Relaxed structures: Pnma MoO3(100) on I-42d CuInSe2(110)

6 cells of MoO3(100) on 2 of CuInSe2(110), with [001] along [1-10]; the film is strained by +5.0% and +4.9% in the plane and −5.2% along its normal. The learned potential PET-MAD placed the film on the substrate, for up to three pairs of terminations. DFT then relaxed up to 6 Å on each side of the interface, with the rest of the substrate held and the rest of the film rigid, and the same atoms of each slab alone.

The interface (22 Cu, 22 In, 36 Mo, 108 O and 44 Se atoms), relaxed in r2SCAN+rVV10:
232
Lattice="4.7131 6.689 0 -9.4933 6.689 0 0 0 56" pbc="T T F"
Se -6.941 7.616 7.369
Se 0.162 7.616 7.369
Se -2.388 4.078 7.536
Se -4.778 10.767 7.536
In -9.012 6.515 8.24
In -1.908 6.515 8.24
Cu -6.826 9.763 8.257
Cu 0.277 9.763 8.257
Cu -6.184 6.815 9.478
Cu 0.919 6.815 9.478
Se -5.91 4.343 9.581
Se 1.193 4.343 9.581
In -1.187 3.265 9.683
In -3.577 9.954 9.683
Se -3.761 7.378 9.813
Se 3.342 7.378 9.813
Se -7.209 7.451 11.582
Se -0.106 7.451 11.582
In -4.744 3.377 11.705
In 2.359 3.377 11.705
Cu -2.399 6.683 11.689
Cu 4.705 6.683 11.689
Se -2.302 4.273 11.839
Se -4.692 10.962 11.839
Se -1.115 0.937 13.63
Se -3.506 7.626 13.63
Cu -1.195 3.345 13.754
In -5.942 6.689 13.754
In 1.161 6.689 13.754
Cu -3.585 10.034 13.754
Se 1.099 4.08 13.877
Se -1.291 10.769 13.877
Se -2.453 4.08 15.676
Se -4.843 10.769 15.676
In 0 0 15.799
Cu -4.747 3.344 15.799
Cu 2.357 3.344 15.799
In -2.39 6.689 15.799
Se -7.057 7.626 15.923
Se 0.046 7.626 15.923
Se -5.862 4.282 17.721
Se 1.241 4.282 17.721
In -1.195 3.345 17.845
Cu -5.942 6.689 17.845
Cu 1.161 6.689 17.845
In -3.585 10.034 17.845
Se -3.648 7.424 17.968
Se 3.455 7.424 17.968
Se -7.199 7.424 19.767
Se -0.096 7.424 19.767
Cu 0 0 19.89
In -4.747 3.344 19.89
In 2.357 3.344 19.89
Cu -2.39 6.689 19.89
Se -2.31 4.282 20.014
Se -4.701 10.971 20.014
Se -1.115 0.937 21.813
Se -3.506 7.626 21.813
Cu -1.195 3.345 21.936
In -5.942 6.689 21.936
In 1.161 6.689 21.936
Cu -3.585 10.034 21.936
Se 1.099 4.08 22.06
Se -1.291 10.769 22.06
Se -4.94 10.828 23.781
Se -2.387 4.016 23.898
In -2.334 6.62 23.942
Cu 0.044 9.955 23.911
Se -7.139 7.7 24.037
Cu 2.256 3.431 24.089
In 4.625 6.741 24.064
Se 0.098 7.569 24.147
Se -5.874 4.329 25.687
In -3.534 10.029 25.816
Cu -6.046 6.732 25.915
Se -3.738 7.437 25.955
Se 1.19 4.323 26.062
In -1.266 3.388 26.226
Cu 1.047 6.786 26.297
Se 3.414 7.429 26.303
In -6.795 9.596 27.659
In -0.127 9.957 27.82
Cu -4.505 13.162 27.865
Cu -2.624 6.83 27.984
Se -6.946 7.114 28.036
Se -4.521 10.748 28.049
Se -0.35 7.469 28.071
Se -2.59 4.432 28.183
O -3.478 7.388 29.667
O -1.108 10.725 29.683
O -0.135 5.03 29.814
O 2.096 8.417 29.788
O -7.022 9.911 29.841
O -4.732 13.27 29.813
Mo -0.543 4.978 31.437
Mo -3.712 7.21 31.365
Mo 1.794 8.321 31.433
Mo -1.383 10.571 31.392
O -4.719 5.821 31.466
O -7.872 8.025 31.549
O -2.378 9.176 31.477
Mo -6.906 9.447 31.494
Mo -4.562 12.81 31.459
O -1.579 3.592 31.553
O 0.772 6.926 31.569
O -5.512 11.378 31.556
O -1.975 6.352 31.818
O -5.149 8.593 31.785
O 0.363 9.701 31.84
O -2.764 11.924 31.763
O 1.168 4.085 31.994
O 3.504 7.463 31.973
O -5.834 4.257 33.513
O -3.474 7.602 33.527
O -2.662 2.067 33.607
O -0.302 5.398 33.601
O -8.974 6.488 33.56
O -6.612 9.83 33.562
O 0.104 2.588 33.926
O -3.097 4.822 33.89
O 2.464 5.937 33.922
O -6.232 7.014 33.877
O -0.743 8.158 33.89
O -3.871 10.363 33.876
Mo -0.901 1.204 34.044
Mo -4.062 3.401 34.035
Mo 1.454 4.556 34.045
Mo -7.234 5.616 34.033
Mo -1.717 6.744 34.035
Mo -4.862 8.957 34.034
O -1.058 0.943 35.686
O -4.222 3.173 35.686
O 1.299 4.288 35.686
O -7.386 5.403 35.686
O -1.865 6.518 35.686
O -5.03 8.747 35.686
O -1.472 3.723 36.2
O -4.636 5.952 36.2
O 0.885 7.067 36.2
O -7.801 8.182 36.2
O -2.28 9.297 36.2
O -5.444 11.526 36.2
Mo -1.311 3.946 37.855
Mo -4.476 6.176 37.855
Mo 1.045 7.29 37.855
Mo -7.64 8.405 37.855
Mo -2.119 9.52 37.855
Mo -5.284 11.75 37.855
O -2.653 1.988 38.001
O -5.818 4.218 38.001
O -0.297 5.333 38.001
O -8.982 6.448 38.001
O -3.461 7.562 38.001
O -6.626 9.792 38.001
O 0.093 2.564 38.311
O -3.071 4.793 38.311
O 2.45 5.908 38.311
O -6.236 7.023 38.311
O -0.715 8.138 38.311
O -3.879 10.368 38.311
O -1.566 3.585 40.032
O -4.731 5.814 40.032
O 0.791 6.929 40.032
O -7.895 8.044 40.032
O -2.374 9.159 40.032
O -5.538 11.389 40.032
O 1.188 4.159 40.345
O -1.976 6.388 40.345
O 3.545 7.503 40.345
O -5.141 8.618 40.345
O 0.381 9.733 40.345
O -2.784 11.963 40.345
Mo -0.158 2.204 40.487
Mo -3.323 4.434 40.487
Mo 2.198 5.549 40.487
Mo -6.487 6.663 40.487
Mo -0.966 7.778 40.487
Mo -4.131 10.008 40.487
O -0.006 2.428 42.142
O -3.17 4.657 42.142
O 2.35 5.772 42.142
O -6.335 6.887 42.142
O -0.814 8.002 42.142
O -3.978 10.231 42.142
O -0.421 5.211 42.657
O -3.586 7.44 42.657
O 1.935 8.555 42.657
O -6.75 9.67 42.657
O -1.229 10.785 42.657
O -4.394 13.015 42.657
Mo -0.575 4.987 44.31
Mo -3.74 7.217 44.31
Mo 1.781 8.331 44.31
Mo -6.904 9.446 44.31
Mo -1.383 10.561 44.31
Mo -4.548 12.791 44.31
O -1.562 3.585 44.455
O -4.727 5.815 44.455
O 0.794 6.929 44.455
O -7.891 8.044 44.455
O -2.37 9.159 44.455
O -5.535 11.389 44.455
O 1.183 4.122 44.767
O -1.981 6.352 44.767
O 3.54 7.467 44.767
O -5.146 8.582 44.767
O 0.375 9.696 44.767
O -2.789 11.926 44.767
O -2.669 2.02 46.488
O -5.833 4.25 46.488
O -0.312 5.365 46.488
O -8.998 6.479 46.488
O -3.477 7.594 46.488
O -6.641 9.824 46.488
O 0.084 2.567 46.824
O -3.08 4.797 46.824
O 2.441 5.912 46.824
O -6.245 7.026 46.824
O -0.724 8.141 46.824
O -3.888 10.371 46.824
Mo -0.915 1.167 46.952
Mo -4.079 3.396 46.952
Mo 1.442 4.511 46.952
Mo -7.244 5.626 46.952
Mo -1.723 6.741 46.952
Mo -4.887 8.97 46.952
O -1.07 0.925 48.594
O -4.235 3.154 48.594
O 1.286 4.269 48.594
O -7.399 5.384 48.594
O -1.878 6.499 48.594
O -5.043 8.729 48.594

The strained slab of Pnma MoO3(100) alone (36 Mo and 108 O atoms), relaxed in r2SCAN+rVV10:
144
Lattice="4.7131 6.689 0 -9.4933 6.689 0 0 0 32" pbc="T T F"
O -0.431 5.21 6.65
O -3.596 7.439 6.65
O 1.925 8.554 6.65
O -6.76 9.669 6.65
O -1.239 10.784 6.65
O -4.404 13.014 6.65
Mo -0.592 4.982 8.294
Mo -3.757 7.211 8.294
Mo 1.765 8.326 8.294
Mo -6.921 9.441 8.294
Mo -1.4 10.556 8.294
Mo -4.564 12.786 8.294
O -1.582 3.577 8.424
O -4.746 5.807 8.424
O 0.775 6.922 8.424
O -7.911 8.037 8.424
O -2.389 9.151 8.425
O -5.554 11.381 8.424
O 1.17 4.122 8.751
O -1.994 6.352 8.751
O 3.527 7.467 8.751
O -5.159 8.582 8.751
O 0.362 9.696 8.751
O -2.802 11.926 8.751
O -2.666 2.038 10.466
O -5.831 4.267 10.466
O -0.31 5.382 10.466
O -8.995 6.497 10.466
O -3.474 7.612 10.466
O -6.638 9.842 10.466
O 0.083 2.58 10.781
O -3.081 4.81 10.781
O 2.44 5.925 10.781
O -6.245 7.039 10.781
O -0.725 8.154 10.781
O -3.889 10.384 10.781
Mo -0.903 1.18 10.921
Mo -4.068 3.41 10.921
Mo 1.453 4.525 10.921
Mo -7.232 5.639 10.921
Mo -1.711 6.754 10.921
Mo -4.876 8.984 10.921
O -1.062 0.951 12.571
O -4.227 3.181 12.571
O 1.294 4.296 12.571
O -7.391 5.411 12.571
O -1.87 6.526 12.571
O -5.035 8.755 12.571
O -1.477 3.731 13.085
O -4.641 5.96 13.085
O 0.88 7.075 13.085
O -7.805 8.19 13.085
O -2.285 9.305 13.085
O -5.449 11.534 13.085
Mo -1.316 3.954 14.739
Mo -4.481 6.184 14.739
Mo 1.04 7.298 14.739
Mo -7.645 8.413 14.739
Mo -2.124 9.528 14.739
Mo -5.288 11.758 14.739
O -2.658 1.996 14.886
O -5.823 4.226 14.886
O -0.302 5.341 14.886
O -8.987 6.456 14.886
O -3.466 7.57 14.886
O -6.631 9.8 14.886
O 0.088 2.572 15.196
O -3.076 4.801 15.196
O 2.445 5.916 15.196
O -6.241 7.031 15.196
O -0.72 8.146 15.196
O -3.884 10.376 15.196
O -1.571 3.593 16.917
O -4.735 5.822 16.917
O 0.786 6.937 16.917
O -7.9 8.052 16.917
O -2.379 9.167 16.917
O -5.543 11.397 16.917
O 1.184 4.167 17.229
O -1.981 6.396 17.229
O 3.54 7.511 17.229
O -5.145 8.626 17.229
O 0.376 9.741 17.229
O -2.789 11.971 17.229
Mo -0.163 2.212 17.372
Mo -3.328 4.442 17.372
Mo 2.193 5.557 17.372
Mo -6.492 6.671 17.372
Mo -0.971 7.786 17.372
Mo -4.135 10.016 17.372
O -0.011 2.435 19.027
O -3.175 4.665 19.027
O 2.346 5.78 19.027
O -6.34 6.895 19.027
O -0.819 8.01 19.027
O -3.983 10.239 19.027
O -0.426 5.219 19.541
O -3.591 7.448 19.541
O 1.93 8.563 19.541
O -6.755 9.678 19.541
O -1.234 10.793 19.541
O -4.398 13.023 19.541
Mo -0.58 4.995 21.195
Mo -3.745 7.225 21.195
Mo 1.776 8.339 21.195
Mo -6.909 9.454 21.195
Mo -1.388 10.569 21.195
Mo -4.553 12.799 21.195
O -1.567 3.593 21.34
O -4.732 5.823 21.34
O 0.789 6.937 21.34
O -7.896 8.052 21.34
O -2.375 9.167 21.34
O -5.539 11.397 21.34
O 1.178 4.13 21.652
O -1.986 6.36 21.652
O 3.535 7.475 21.652
O -5.15 8.589 21.652
O 0.371 9.704 21.652
O -2.794 11.934 21.652
O -2.674 2.028 23.373
O -5.838 4.258 23.373
O -0.317 5.373 23.373
O -9.002 6.487 23.373
O -3.481 7.602 23.373
O -6.646 9.832 23.373
O 0.079 2.575 23.709
O -3.085 4.805 23.709
O 2.436 5.92 23.709
O -6.25 7.034 23.709
O -0.729 8.149 23.709
O -3.893 10.379 23.709
Mo -0.919 1.175 23.836
Mo -4.084 3.404 23.836
Mo 1.437 4.519 23.836
Mo -7.248 5.634 23.836
Mo -1.727 6.749 23.836
Mo -4.892 8.979 23.836
O -1.075 0.933 25.479
O -4.239 3.162 25.479
O 1.281 4.277 25.479
O -7.404 5.392 25.479
O -1.883 6.507 25.479
O -5.047 8.736 25.479
